Relaxed structures from a DFT study of S on C's site at the extrinsic stacking fault on (111) in SiC (F-43m)

They can include metastable forms and reference structures, such as a clean host or a free molecule. Learned potentials proposed many of the starting structures, and made any amorphous part.

A guest at one site (C119SSi120), relaxed in r2SCAN:
240
Lattice="9.2414 -5.3355 0 0 10.671 0 0 0 25.1666" pbc="T T T"
Si 4.622 -2.668 -0.001
Si 3.081 -0.001 -0.001
Si 1.541 2.667 -0.001
Si 7.703 2.667 -0.001
Si 0.001 5.334 -0.001
Si 6.162 5.335 -0.001
C 4.622 -2.668 1.881
C 7.702 -2.669 1.881
C 0.001 -0.001 1.881
C 3.081 -0.001 1.881
C 6.162 -0.001 1.881
C 1.541 2.667 1.881
C 4.622 2.667 1.881
C 7.702 2.667 1.88
C 0.001 5.334 1.881
C 3.082 5.335 1.881
C 6.162 5.335 1.88
C 1.541 8.003 1.881
Si 6.161 -3.558 2.503
Si 1.542 -0.889 2.506
Si 4.621 -0.89 2.503
Si 7.703 -0.89 2.505
Si 0.002 1.778 2.506
Si 3.081 1.777 2.503
Si 6.164 1.779 2.505
Si 1.541 4.445 2.503
Si 4.623 4.446 2.505
Si 7.702 4.445 2.503
Si 0 7.113 2.503
Si 3.082 7.114 2.505
C 6.163 -3.557 4.392
C 1.543 -0.889 4.393
C 4.623 -0.889 4.392
C 7.704 -0.89 4.392
C 0.003 1.779 4.393
C 3.083 1.779 4.393
C 6.164 1.779 4.392
C 1.543 4.446 4.392
C 4.624 4.447 4.392
C 7.704 4.446 4.393
C 0.003 7.114 4.392
C 3.082 7.114 4.392
Si 7.704 -4.446 5.011
Si 3.083 -1.779 5.01
Si 6.163 -1.778 5.011
Si 1.543 0.889 5.009
Si 4.625 0.89 5.011
Si 7.704 0.888 5.009
Si 0.003 3.557 5.01
Si 3.085 3.558 5.011
Si 6.163 3.557 5.01
Si 1.543 6.224 5.011
Si 4.622 6.225 5.009
Si 0.003 8.893 5.011
C 7.704 -4.445 6.905
C 3.085 -1.778 6.905
C 6.163 -1.777 6.903
C 1.545 0.89 6.905
C 4.627 0.891 6.903
C 7.705 0.888 6.903
C 0.004 3.558 6.905
C 3.087 3.559 6.903
C 6.165 3.558 6.905
C 1.544 6.223 6.903
C 4.623 6.227 6.903
C 0.004 8.892 6.905
Si 4.625 -2.667 7.521
Si 7.702 -2.664 7.513
Si 0.004 0.001 7.511
Si 3.089 0.003 7.515
Si 6.165 0.001 7.518
Si 1.548 2.671 7.515
Si 4.625 2.669 7.519
Si 7.705 2.664 7.515
Si 0.004 5.336 7.521
Si 3.085 5.337 7.518
Si 6.161 5.338 7.515
Si 1.545 8 7.513
C 4.626 -2.666 9.419
C 7.7 -2.661 9.411
C 0.005 0.001 9.424
C 3.094 0.005 9.411
C 6.166 0.001 9.416
C 1.552 2.674 9.411
C 4.626 2.669 9.419
C 7.705 2.661 9.411
C 0.005 5.337 9.419
C 3.085 5.337 9.416
C 6.158 5.34 9.411
C 1.547 7.996 9.411
Si 6.164 -3.554 10.039
Si 1.567 -0.901 10.002
Si 4.631 -0.888 10.04
Si 7.705 -0.884 10.039
Si 0.005 1.805 10.002
Si 3.089 1.782 10.039
Si 6.163 1.776 10.039
Si 4.621 4.447 10.039
Si 7.685 4.435 10.003
Si 1.548 4.452 10.04
Si 0.006 7.113 10.039
Si 3.089 7.112 10.039
C 6.165 -3.553 11.946
C 1.57 -0.9 11.914
C 4.63 -0.886 11.944
C 7.706 -0.886 11.943
C 0.007 1.807 11.914
C 3.091 1.783 11.946
C 6.168 1.778 11.943
C 1.549 4.45 11.944
C 4.625 4.449 11.943
C 7.686 4.436 11.916
C 0.007 7.113 11.946
C 3.087 7.114 11.943
Si 0.008 0.003 12.24
Si 4.619 -2.662 12.57
Si 7.697 -2.657 12.559
Si 3.1 0.007 12.559
Si 6.168 0.002 12.564
Si 1.557 2.678 12.559
Si 4.636 2.675 12.57
Si 7.704 2.655 12.559
Si 0.005 5.328 12.57
Si 3.087 5.338 12.564
Si 6.153 5.342 12.559
Si 1.549 7.991 12.559
S 0.005 0.001 14.44
C 4.618 -2.664 14.463
C 7.69 -2.638 14.457
C 3.12 -0.003 14.457
C 6.164 0 14.457
C 7.685 2.64 14.457
C 1.558 2.701 14.457
C 4.63 2.671 14.463
C 0.004 5.329 14.463
C 3.083 5.336 14.457
C 6.13 5.333 14.457
C 1.562 7.976 14.457
Si 3.089 -1.781 15.107
Si 6.138 -1.759 15.107
Si 4.652 0.898 15.107
Si 7.698 0.859 15.105
Si 0.003 3.563 15.107
Si 3.105 3.577 15.106
Si 6.159 3.554 15.106
Si 1.547 6.193 15.107
Si 4.594 6.235 15.105
Si 1.797 1.036 15.195
Si 7.453 6.367 15.197
Si 0 8.604 15.197
C 6.157 -1.777 16.995
C 9.24 -1.783 16.995
C 1.557 0.898 17.017
C 4.625 0.887 16.995
C 7.697 0.882 16.994
C 9.24 3.533 17.019
C 3.082 3.559 16.995
C 6.161 3.555 16.995
C 1.541 6.218 16.995
C 4.614 6.223 16.994
C 7.681 6.233 17.019
C 3.077 8.891 16.995
Si 6.159 -0.003 17.64
Si 9.24 -0.001 17.634
Si 4.618 2.665 17.635
Si 3.079 5.333 17.64
Si 9.24 5.333 17.628
Si 4.62 8.001 17.634
Si 7.696 -2.649 17.652
Si 3.1 -0.01 17.651
Si 1.543 2.687 17.651
Si 7.684 2.652 17.65
Si 6.14 5.326 17.651
Si 1.555 7.987 17.652
C 7.699 -2.667 19.518
C 3.082 -0.004 19.517
C 6.159 -0.003 19.515
C 9.239 -0.003 19.51
C 1.539 2.669 19.517
C 4.619 2.665 19.511
C 7.696 2.663 19.517
C 3.078 5.333 19.515
C 6.155 5.332 19.517
C 9.239 5.333 19.5
C 1.541 7.998 19.518
C 4.619 8.001 19.51
Si -0.001 1.779 20.149
Si 3.079 1.776 20.15
Si 9.238 1.773 20.15
Si 7.696 4.442 20.147
Si 6.156 7.112 20.15
Si 1.541 9.779 20.149
Si 4.621 -0.895 20.152
Si 7.701 -0.888 20.154
Si 6.157 1.775 20.154
Si 1.537 4.447 20.152
Si 4.617 4.442 20.154
Si 3.083 7.111 20.154
C 9.24 -3.56 22.022
C 4.62 -0.892 22.027
C 7.7 -0.891 22.026
C 3.079 1.776 22.025
C 6.159 1.776 22.026
C 9.24 1.776 22.025
C 1.538 4.445 22.027
C 4.619 4.444 22.026
C 7.701 4.444 22.022
C 3.08 7.112 22.026
C 6.159 7.112 22.025
C 1.538 9.78 22.022
Si 7.702 -4.447 22.658
Si 6.162 -1.78 22.66
Si 9.239 -1.781 22.656
Si 1.538 0.886 22.655
Si 4.621 0.888 22.66
Si 7.699 0.887 22.658
Si 3.081 3.556 22.66
Si 6.159 3.554 22.656
Si 1.541 6.224 22.66
Si 4.618 6.222 22.658
Si 0.001 8.891 22.658
Si 3.078 8.89 22.656
C 6.161 -1.78 24.537
C 1.54 0.887 24.536
C 4.62 0.888 24.537
C 7.701 0.888 24.537
C 0 3.555 24.536
C 3.08 3.555 24.537
C 6.161 3.556 24.536
C 1.54 6.223 24.537
C 4.62 6.223 24.537
C 7.701 6.223 24.535
C 0 8.891 24.535
C 3.08 8.891 24.536
Si 7.7 -2.67 25.163
Si 6.16 -0.002 25.163
Si 4.62 2.666 25.163
Si 3.079 5.333 25.163
Si 9.24 5.333 25.162
Si 1.539 8.001 25.163

A guest at one site (C119SSi120), relaxed in r2SCAN:
240
Lattice="9.2414 -5.3355 0 0 10.671 0 0 0 25.1666" pbc="T T T"
C 7.699 -2.667 1.872
C 0.002 0.001 1.871
C 3.081 0 1.871
C 6.16 0 1.871
C 9.24 0.001 1.872
C 1.541 2.667 1.871
C 4.621 2.667 1.871
C 7.704 2.669 1.872
C 3.081 5.333 1.871
C 6.163 5.336 1.872
C 1.541 8 1.872
C 4.621 8 1.872
Si 6.161 -3.557 2.504
Si 4.619 -0.893 2.5
Si 7.7 -0.888 2.502
Si -0.001 1.782 2.5
Si 3.081 1.778 2.501
Si 6.163 1.782 2.499
Si 1.537 4.445 2.5
Si 4.625 4.445 2.499
Si 7.703 4.447 2.502
Si 0 7.114 2.504
Si 3.081 7.112 2.502
Si 1.543 9.779 2.5
C 6.161 -3.557 4.389
C 9.238 -3.553 4.378
C 4.619 -0.895 4.378
C 7.697 -0.887 4.384
C 3.081 1.778 4.385
C 6.165 1.783 4.378
C 1.535 4.447 4.378
C 4.627 4.447 4.378
C 7.706 4.449 4.384
C 0.001 7.114 4.389
C 3.081 7.108 4.384
C 1.543 9.776 4.378
Si 7.706 -4.446 5.014
Si 6.159 -1.775 5.014
Si 9.238 -1.777 5.006
Si 1.53 0.883 4.998
Si 4.633 0.882 4.999
Si 7.697 0.889 5.014
Si 3.081 3.57 4.999
Si 6.165 3.559 5.006
Si 1.543 6.221 5.014
Si 4.619 6.22 5.014
Si 0.003 8.895 5.014
Si 3.081 8.888 5.006
C 3.082 -1.777 6.891
C 6.163 -1.782 6.906
C 1.513 0.873 6.868
C 4.65 0.873 6.869
C 7.706 0.89 6.906
C 0.003 3.556 6.891
C 3.081 3.589 6.869
C 6.16 3.556 6.89
C 1.539 6.228 6.906
C 4.624 6.228 6.906
C 7.698 6.225 6.906
C -0.001 8.889 6.906
Si 4.62 -2.665 7.518
Si 7.706 -2.667 7.518
Si 3.081 0.039 7.498
Si 6.166 -0.003 7.508
Si 1.575 2.648 7.498
Si 4.588 2.648 7.498
Si 7.698 2.668 7.518
Si 0.002 5.332 7.518
Si 3.081 5.34 7.508
Si 6.16 5.332 7.518
Si 9.238 5.333 7.508
Si 1.543 8.006 7.518
C 7.696 -2.665 9.42
C 3.081 -0.069 9.403
C 0.007 0.003 9.426
C 6.156 0.003 9.425
C 9.236 0.003 9.42
Si 3.081 1.778 9.388
C 1.481 2.702 9.403
C 4.681 2.702 9.403
C 7.708 2.671 9.42
C 3.081 5.329 9.425
C 6.168 5.338 9.42
C 1.541 7.996 9.42
C 4.622 7.996 9.42
Si 6.161 -3.557 10.028
Si 9.234 -3.547 10.036
Si 4.617 -0.902 10.036
Si 7.701 -0.889 10.039
Si 6.17 1.788 10.036
Si 1.528 4.449 10.036
Si 4.634 4.448 10.036
Si 7.704 4.447 10.039
Si 0.001 7.114 10.028
Si 3.081 7.113 10.039
Si 1.546 9.769 10.036
C 6.162 -3.557 11.943
S 3.081 1.778 11.876
C 0.001 7.114 11.943
C 9.211 -3.559 11.956
C 4.639 -0.916 11.956
C 7.697 -0.887 11.951
C 6.193 1.777 11.956
C 7.706 4.449 11.951
C 1.527 4.474 11.956
C 4.636 4.474 11.956
C 3.081 7.109 11.951
C 1.524 9.755 11.956
Si 7.672 -2.66 12.577
Si 6.168 -0.004 12.586
Si 9.22 0.022 12.577
Si 7.732 2.675 12.577
Si 3.081 5.343 12.586
Si 9.236 5.332 12.587
Si 6.183 5.357 12.577
Si 1.533 7.973 12.577
Si 4.629 7.973 12.577
Si 3.081 -0.231 12.661
Si 1.341 2.783 12.661
Si 4.821 2.783 12.66
C 7.696 -2.665 14.47
C 3.081 -0.019 14.497
C 6.163 -0.001 14.472
C 9.237 0.003 14.47
C 1.525 2.677 14.497
C 4.637 2.677 14.496
C 7.707 2.671 14.47
C 3.081 5.337 14.472
C 6.167 5.339 14.47
C 1.541 7.997 14.47
C 4.621 7.997 14.47
C -0.001 10.67 14.472
Si 7.702 -4.442 15.11
Si 6.158 -1.781 15.11
Si 9.218 -1.765 15.131
Si 1.529 0.882 15.113
Si 4.633 0.882 15.113
Si 7.702 0.894 15.11
Si 3.081 3.57 15.113
Si 6.186 3.571 15.131
Si 1.537 6.222 15.11
Si 4.625 6.222 15.11
Si 0.005 8.89 15.11
Si 3.081 8.864 15.131
C 7.703 -4.444 16.997
C 6.159 -1.779 16.997
C 9.236 -1.776 17.007
C 1.541 0.889 16.995
C 4.621 0.889 16.995
C 7.701 0.891 16.997
C 3.081 3.556 16.995
C 6.167 3.56 17.007
C 1.54 6.222 16.997
C 4.623 6.222 16.997
C 0.003 8.892 16.997
C 3.081 8.886 17.007
Si 7.698 -2.668 17.632
Si 0 -0.001 17.628
Si 3.081 -0.002 17.628
Si 6.162 -0.001 17.628
Si 9.24 0.003 17.632
Si 1.54 2.668 17.628
Si 4.622 2.668 17.628
Si 7.706 2.667 17.632
Si 3.081 5.336 17.628
Si 6.164 5.339 17.632
Si 1.539 7.999 17.632
Si 4.623 7.999 17.632
C 4.622 -2.669 19.509
C 7.7 -2.668 19.509
C 0.001 0 19.506
C 3.081 -0.001 19.505
C 6.161 0 19.506
C 1.541 2.667 19.505
C 4.621 2.667 19.505
C 7.703 2.667 19.509
C 0 5.336 19.509
C 3.081 5.335 19.506
C 6.162 5.336 19.509
C 1.54 8.002 19.509
Si 6.161 -3.557 20.143
Si 1.541 -0.89 20.139
Si 4.621 -0.89 20.139
Si 7.701 -0.889 20.14
Si 0 1.778 20.139
Si 3.081 1.778 20.138
Si 6.162 1.778 20.139
Si 1.541 4.446 20.139
Si 4.621 4.446 20.139
Si 7.702 4.446 20.14
Si 0.001 7.114 20.143
Si 3.081 7.113 20.14
C 6.161 -3.557 22.019
C 1.541 -0.89 22.017
C 4.621 -0.89 22.017
C 7.701 -0.889 22.018
C 0.001 1.778 22.017
C 3.081 1.778 22.016
C 6.161 1.778 22.017
C 1.541 4.446 22.017
C 4.621 4.446 22.017
C 7.702 4.446 22.018
C 0 7.114 22.019
C 3.081 7.113 22.018
Si 7.702 -4.446 22.65
Si 3.081 -1.779 22.65
Si 6.161 -1.779 22.65
Si 1.541 0.889 22.649
Si 4.621 0.889 22.648
Si 7.701 0.889 22.65
Si 0 3.557 22.65
Si 3.081 3.557 22.648
Si 6.162 3.557 22.65
Si 1.541 6.224 22.65
Si 4.621 6.224 22.65
Si 0.001 8.892 22.65
C 7.702 -4.446 24.528
C 3.081 -1.779 24.528
C 6.161 -1.779 24.528
C 1.541 0.889 24.527
C 4.621 0.889 24.527
C 7.701 0.889 24.528
C 0 3.557 24.528
C 3.081 3.556 24.527
C 6.162 3.557 24.528
C 1.541 6.223 24.528
C 4.621 6.223 24.528
C 0.001 8.893 24.528
Si 7.7 -2.668 25.159
Si 0.001 0 25.159
Si 3.081 0 25.159
Si 6.161 0 25.159
Si 1.541 2.667 25.159
Si 4.62 2.667 25.159
Si 7.703 2.668 25.159
Si -0.001 5.336 25.159
Si 3.081 5.334 25.159
Si 6.162 5.336 25.159
Si 1.54 8.001 25.159
Si 4.621 8.002 25.159

A guest at one site (C119SSi120), relaxed in r2SCAN:
240
Lattice="9.2414 -5.3355 0 0 10.671 0 0 0 25.1666" pbc="T T T"
C 7.697 -2.67 1.877
C 3.077 -0.003 1.876
C 6.157 -0.002 1.877
C 9.237 -0.002 1.877
C 1.537 2.665 1.876
C 4.617 2.665 1.876
C 7.699 2.666 1.877
C 3.077 5.332 1.877
C 6.158 5.334 1.877
C 9.239 5.333 1.877
C 1.537 8 1.877
C 4.617 8 1.877
Si 9.238 -3.558 2.5
Si 4.616 -0.893 2.499
Si 7.697 -0.891 2.501
Si 3.077 1.776 2.498
Si 6.159 1.778 2.5
Si 9.238 1.776 2.501
Si 1.535 4.444 2.499
Si 4.619 4.444 2.5
Si 7.699 4.444 2.501
Si 3.078 7.111 2.501
Si 6.158 7.112 2.501
Si 1.538 9.778 2.5
C 9.238 -3.557 4.387
C 4.618 -0.893 4.388
C 7.696 -0.889 4.388
C 3.079 1.777 4.387
C 6.16 1.779 4.388
C 9.24 1.777 4.392
C 1.536 4.444 4.388
C 4.621 4.445 4.388
C 7.702 4.446 4.388
C 3.079 7.108 4.388
C 6.159 7.112 4.392
C 1.539 9.778 4.387
Si 6.158 -1.778 5.009
Si 9.235 -1.777 4.999
Si 1.536 0.886 5
Si 4.622 0.886 5
Si 7.698 0.888 5.01
Si 3.079 3.559 5
Si 6.164 3.558 5
Si 1.539 6.221 5.009
Si 4.619 6.222 5.01
Si 7.702 6.223 5.01
Si 0 8.893 5.01
Si 3.079 8.886 4.999
C 7.702 -4.445 6.905
C 6.158 -1.779 6.905
C 9.231 -1.774 6.895
C 1.538 0.887 6.895
C 4.623 0.887 6.895
C 7.7 0.891 6.906
C 3.081 3.559 6.895
C 6.171 3.562 6.896
C 1.539 6.222 6.905
C 4.622 6.222 6.906
C 0.002 8.892 6.905
C 3.08 8.88 6.895
Si 7.696 -2.668 7.517
Si 0 -0.001 7.512
Si 3.081 -0.015 7.48
Si 6.163 -0.001 7.512
Si 9.239 0.004 7.518
Si 1.528 2.675 7.48
Si 4.634 2.675 7.48
Si 7.707 2.668 7.518
Si 3.082 5.337 7.512
Si 6.164 5.34 7.518
Si 1.538 7.998 7.518
Si 4.623 7.998 7.518
C 4.622 -2.67 9.42
C 7.702 -2.664 9.42
C 0.005 0.002 9.422
C 3.083 -0.025 9.391
C 6.162 0.002 9.423
C 1.521 2.682 9.391
C 4.646 2.681 9.392
C 7.706 2.671 9.42
C 0 5.337 9.42
C 3.083 5.334 9.423
C 6.167 5.337 9.42
C 1.544 8.001 9.42
Si 3.083 1.779 9.723
Si 6.164 -3.555 10.038
Si 9.232 -3.556 10.032
Si 4.63 -0.898 10.034
Si 7.703 -0.888 10.043
Si 6.176 1.78 10.033
Si 7.706 4.448 10.044
Si 1.538 4.458 10.034
Si 4.63 4.458 10.033
Si 0.004 7.115 10.038
Si 3.083 7.114 10.043
Si 1.537 9.772 10.032
C 6.167 -3.554 11.946
C 9.214 -3.556 11.946
C 4.644 -0.914 11.949
C 7.699 -0.882 11.949
S 3.09 1.783 11.946
C 6.201 1.779 11.947
C 1.531 4.478 11.949
C 4.642 4.479 11.947
C 0.006 7.117 11.946
C 3.086 7.108 11.949
C 1.528 9.757 11.946
C 7.715 4.453 11.95
Si 7.675 -2.654 12.584
Si 0 0 12.588
Si 6.172 0 12.589
Si 9.22 0.024 12.585
Si 7.738 2.681 12.585
Si 3.086 5.344 12.589
Si 6.191 5.36 12.585
Si 1.54 7.973 12.584
Si 4.631 7.971 12.585
Si 3.084 -0.279 12.68
Si 1.301 2.81 12.68
Si 4.875 2.814 12.681
C 7.697 -2.665 14.47
C 0.001 0 14.469
C 3.082 -0.016 14.498
C 6.162 0 14.469
C 9.238 0.004 14.47
C 1.528 2.676 14.498
C 4.637 2.677 14.498
C 7.71 2.671 14.47
C 3.082 5.336 14.469
C 6.168 5.34 14.47
C 1.541 7.997 14.47
C 4.623 7.997 14.47
Si 7.7 -4.441 15.114
Si 6.157 -1.783 15.114
Si 9.216 -1.763 15.132
Si 1.53 0.883 15.117
Si 4.632 0.882 15.119
Si 7.704 0.895 15.113
Si 3.081 3.569 15.119
Si 6.19 3.573 15.132
Si 1.535 6.222 15.114
Si 4.627 6.223 15.113
Si 0.005 8.888 15.114
Si 3.082 8.862 15.132
C 7.7 -4.447 16.998
C 6.156 -1.78 16.998
C 9.233 -1.777 17.006
C 1.538 0.887 16.995
C 4.618 0.887 16.996
C 7.697 0.889 16.997
C 3.078 3.555 16.996
C 6.164 3.558 17.006
C 1.537 6.221 16.998
C 4.619 6.221 16.997
C 0 8.891 16.998
C 3.078 8.884 17.006
Si 7.694 -2.67 17.636
Si 3.078 -0.003 17.632
Si 6.159 -0.003 17.634
Si 9.237 0.002 17.636
Si 1.537 2.666 17.632
Si 4.619 2.666 17.633
Si 7.703 2.666 17.636
Si 3.078 5.334 17.633
Si 6.16 5.337 17.636
Si 9.238 5.333 17.634
Si 1.535 7.998 17.636
Si 4.62 7.998 17.636
C 7.697 -2.67 19.511
C 3.077 -0.003 19.507
C 6.157 -0.002 19.509
C 9.238 -0.002 19.51
C 1.537 2.665 19.507
C 4.618 2.665 19.508
C 7.699 2.665 19.51
C 3.077 5.333 19.509
C 6.158 5.334 19.51
C 9.239 5.333 19.509
C 1.536 8 19.511
C 4.618 8 19.51
Si 9.238 -3.559 20.144
Si 4.617 -0.893 20.143
Si 7.698 -0.891 20.145
Si 3.077 1.776 20.142
Si 6.158 1.776 20.144
Si 9.237 1.776 20.146
Si 1.536 4.444 20.143
Si 4.618 4.444 20.144
Si 7.698 4.444 20.144
Si 3.078 7.111 20.145
Si 6.157 7.111 20.146
Si 1.537 9.779 20.144
C 9.238 -3.56 22.02
C 4.616 -0.892 22.02
C 7.697 -0.892 22.021
C 3.076 1.776 22.019
C 6.157 1.776 22.02
C 9.237 1.775 22.022
C 1.536 4.443 22.02
C 4.617 4.443 22.02
C 7.697 4.443 22.021
C 3.077 7.111 22.021
C 6.157 7.111 22.022
C 1.537 9.779 22.02
Si 6.157 -1.781 22.653
Si 9.237 -1.781 22.652
Si 1.536 0.886 22.652
Si 4.617 0.887 22.652
Si 7.696 0.886 22.653
Si 3.077 3.554 22.652
Si 6.157 3.554 22.652
Si 9.238 3.555 22.654
Si 1.537 6.222 22.653
Si 4.616 6.221 22.653
Si 7.698 6.222 22.654
Si 3.076 8.889 22.652
C 6.156 -1.781 24.532
C 9.237 -1.781 24.532
C 1.536 0.886 24.531
C 4.616 0.886 24.531
C 7.697 0.886 24.532
C 3.076 3.554 24.531
C 6.157 3.554 24.533
C 9.238 3.554 24.532
C 1.536 6.221 24.532
C 4.616 6.221 24.532
C 7.697 6.222 24.532
C 3.076 8.889 24.532
Si 7.696 -2.671 25.16
Si 3.077 -0.002 25.16
Si 6.156 -0.003 25.159
Si 9.237 -0.002 25.161
Si 1.537 2.665 25.16
Si 4.616 2.665 25.16
Si 7.698 2.665 25.161
Si 3.076 5.332 25.159
Si 6.158 5.333 25.161
Si 9.238 5.333 25.159
Si 1.536 8 25.16
Si 4.617 8 25.161

A guest at one site (C119SSi120), relaxed in r2SCAN:
240
Lattice="9.2414 -5.3355 0 0 10.671 0 0 0 25.1666" pbc="T T T"
Si 4.62 -2.667 -0.001
Si 7.702 -2.667 0.001
Si 0 0.001 0.001
Si 3.079 0 -0.001
Si 6.161 0.001 0.002
Si 9.24 0.001 -0.001
Si 1.539 2.669 -0.001
Si 4.62 2.669 0.002
Si 7.699 2.669 -0.001
Si 3.08 5.337 0.002
Si 6.159 5.335 -0.001
Si 1.54 8.006 0.001
C 4.621 -2.667 1.884
C 7.702 -2.667 1.884
C 0.001 0.002 1.884
C 3.081 0.002 1.884
C 6.162 0.002 1.884
C 1.541 2.669 1.884
C 4.621 2.669 1.884
C 7.702 2.669 1.884
C 0 5.337 1.884
C 3.081 5.337 1.884
C 6.161 5.337 1.884
C 1.541 8.005 1.884
Si 6.162 -3.555 2.508
Si 1.541 -0.887 2.507
Si 4.622 -0.887 2.507
Si 7.702 -0.887 2.506
Si 0.001 1.78 2.507
Si 3.081 1.78 2.509
Si 6.162 1.78 2.506
Si 1.541 4.448 2.507
Si 4.621 4.448 2.506
Si 7.702 4.448 2.507
Si 0.001 7.116 2.508
Si 3.081 7.115 2.506
C 6.162 -3.555 4.395
C 1.542 -0.887 4.396
C 4.622 -0.887 4.395
C 7.703 -0.887 4.396
C 0.002 1.781 4.396
C 3.082 1.78 4.396
C 6.162 1.781 4.396
C 1.542 4.448 4.395
C 4.622 4.448 4.396
C 7.703 4.448 4.395
C 0.002 7.116 4.395
C 3.082 7.116 4.396
Si 7.703 -4.444 5.014
Si 3.082 -1.777 5.015
Si 6.163 -1.776 5.014
Si 1.541 0.891 5.015
Si 4.623 0.892 5.014
Si 7.702 0.891 5.014
Si 0.001 3.559 5.015
Si 3.083 3.559 5.014
Si 6.162 3.559 5.015
Si 1.542 6.227 5.014
Si 4.622 6.227 5.014
Si 0.002 8.895 5.014
C 7.702 -4.444 6.908
C 3.082 -1.777 6.908
C 6.162 -1.776 6.907
C 1.542 0.891 6.908
C 4.623 0.891 6.908
C 7.703 0.891 6.906
C 0.002 3.56 6.908
C 3.082 3.559 6.908
C 6.163 3.559 6.907
C 1.542 6.226 6.907
C 4.623 6.227 6.906
C 0.002 8.894 6.908
Si 4.623 -2.666 7.523
Si 7.701 -2.666 7.522
Si 0 0.001 7.521
Si 3.084 0.002 7.522
Si 6.163 0.002 7.522
Si 1.543 2.671 7.522
Si 4.623 2.67 7.522
Si 7.704 2.67 7.523
Si 0.002 5.339 7.523
Si 3.082 5.338 7.522
Si 6.163 5.338 7.523
Si 1.541 8.004 7.522
C 4.623 -2.668 9.419
C 7.701 -2.665 9.418
C 0 0.001 9.418
C 3.083 0.001 9.418
C 6.164 0.002 9.418
C 1.542 2.672 9.418
C 4.624 2.671 9.418
C 7.702 2.668 9.419
C 0 5.339 9.419
C 3.083 5.339 9.418
C 6.16 5.338 9.419
C 1.542 8.004 9.418
Si 6.162 -3.556 10.04
Si 1.542 -0.889 10.032
Si 4.626 -0.89 10.032
Si 7.704 -0.887 10.041
Si 0 1.782 10.032
Si 3.083 1.781 10.031
Si 6.162 1.78 10.041
Si 4.622 4.449 10.041
Si 7.697 4.445 10.032
Si 1.541 4.454 10.032
Si 0 7.116 10.04
Si 3.083 7.117 10.041
C 6.163 -3.557 11.944
C 1.541 -0.889 11.935
C 4.632 -0.893 11.933
C 7.704 -0.888 11.944
C -0.001 1.781 11.935
C 3.082 1.781 11.935
C 6.16 1.778 11.944
C 4.619 4.448 11.944
C 7.691 4.442 11.933
C 1.541 4.46 11.933
C 0 7.118 11.944
C 3.082 7.118 11.944
Si 3.096 -0.007 12.52
Si 1.54 2.687 12.52
Si 9.226 5.328 12.521
Si 4.624 -2.669 12.56
Si 7.7 -2.666 12.559
Si 6.165 0 12.56
Si 9.24 0.005 12.56
Si 4.622 2.67 12.559
Si 7.698 2.666 12.56
Si 3.082 5.341 12.56
Si 6.157 5.336 12.56
Si 1.54 8.003 12.559
C 3.096 -0.01 14.426
C 1.538 2.688 14.426
C 9.221 5.325 14.427
C 4.622 -2.668 14.455
C 7.701 -2.669 14.459
C 6.16 -0.003 14.456
C 4.617 2.667 14.458
C 7.696 2.668 14.455
C -0.001 5.338 14.455
C 3.077 5.338 14.456
C 6.157 5.333 14.455
C 1.538 8.006 14.459
Si 1.538 0.889 14.81
Si 6.16 -1.78 15.093
Si 9.232 -1.769 15.082
Si 4.63 0.891 15.083
Si 7.698 0.889 15.089
Si 9.234 3.545 15.083
Si 3.085 3.566 15.083
Si 6.156 3.556 15.093
Si 1.537 6.226 15.093
Si 4.618 6.225 15.089
Si 7.686 6.226 15.083
Si 3.082 8.882 15.082
C 6.164 -1.786 16.986
C 9.219 -1.753 16.984
S 1.531 0.886 16.997
C 4.648 0.889 16.983
C 7.695 0.887 16.983
C 9.219 3.525 16.983
C 3.093 3.583 16.983
C 6.146 3.55 16.986
C 1.534 6.233 16.986
C 4.614 6.223 16.983
C 7.661 6.224 16.983
C 3.09 8.863 16.984
Si 7.691 -2.667 17.638
Si 6.187 -0.014 17.634
Si 9.231 0.032 17.634
Si 7.668 2.644 17.635
Si 4.62 2.669 17.638
Si 6.122 5.321 17.635
Si 3.08 5.368 17.634
Si 1.534 7.997 17.638
Si 4.642 7.98 17.635
Si 3.328 -0.147 17.734
Si 1.535 2.958 17.734
Si 8.978 5.185 17.734
C 7.696 -2.67 19.508
C 3.088 -0.01 19.541
C 6.16 -0.005 19.509
C 9.234 0.004 19.509
C 1.534 2.681 19.541
C 4.614 2.666 19.509
C 7.689 2.662 19.51
C 3.075 5.34 19.509
C 6.148 5.331 19.51
C 9.221 5.325 19.54
C 1.534 8.002 19.508
C 4.619 7.998 19.509
Si 9.226 -3.554 20.16
Si 4.643 -0.906 20.171
Si 7.699 -0.887 20.153
Si 3.085 1.783 20.161
Si 6.157 1.77 20.153
Si 9.23 1.778 20.154
Si 4.61 4.449 20.153
Si 7.669 4.429 20.171
Si 1.535 4.476 20.171
Si 3.08 7.113 20.153
Si 6.154 7.107 20.154
Si 1.534 9.769 20.16
C 9.237 -3.557 22.027
C 4.623 -0.893 22.036
C 7.7 -0.891 22.026
C 3.078 1.778 22.026
C 6.156 1.777 22.026
C 9.238 1.78 22.025
C 4.615 4.445 22.026
C 7.692 4.443 22.036
C 1.537 4.453 22.036
C 3.077 7.116 22.026
C 6.159 7.113 22.025
C 1.537 9.78 22.027
Si 6.164 -1.783 22.664
Si 9.237 -1.777 22.664
Si 1.538 0.89 22.657
Si 4.619 0.89 22.662
Si 7.699 0.89 22.657
Si 3.079 3.557 22.662
Si 6.152 3.553 22.666
Si 9.238 3.554 22.662
Si 1.536 6.232 22.664
Si 4.619 6.225 22.657
Si 7.695 6.226 22.662
Si 3.078 8.891 22.664
C 7.7 -4.446 24.54
C 3.08 -1.777 24.539
C 6.162 -1.779 24.541
C 1.539 0.89 24.536
C 4.619 0.889 24.54
C 7.7 0.89 24.537
C -0.001 3.558 24.539
C 3.079 3.558 24.54
C 6.158 3.557 24.541
C 9.24 3.558 24.54
C 1.539 6.228 24.541
C 4.62 6.225 24.537
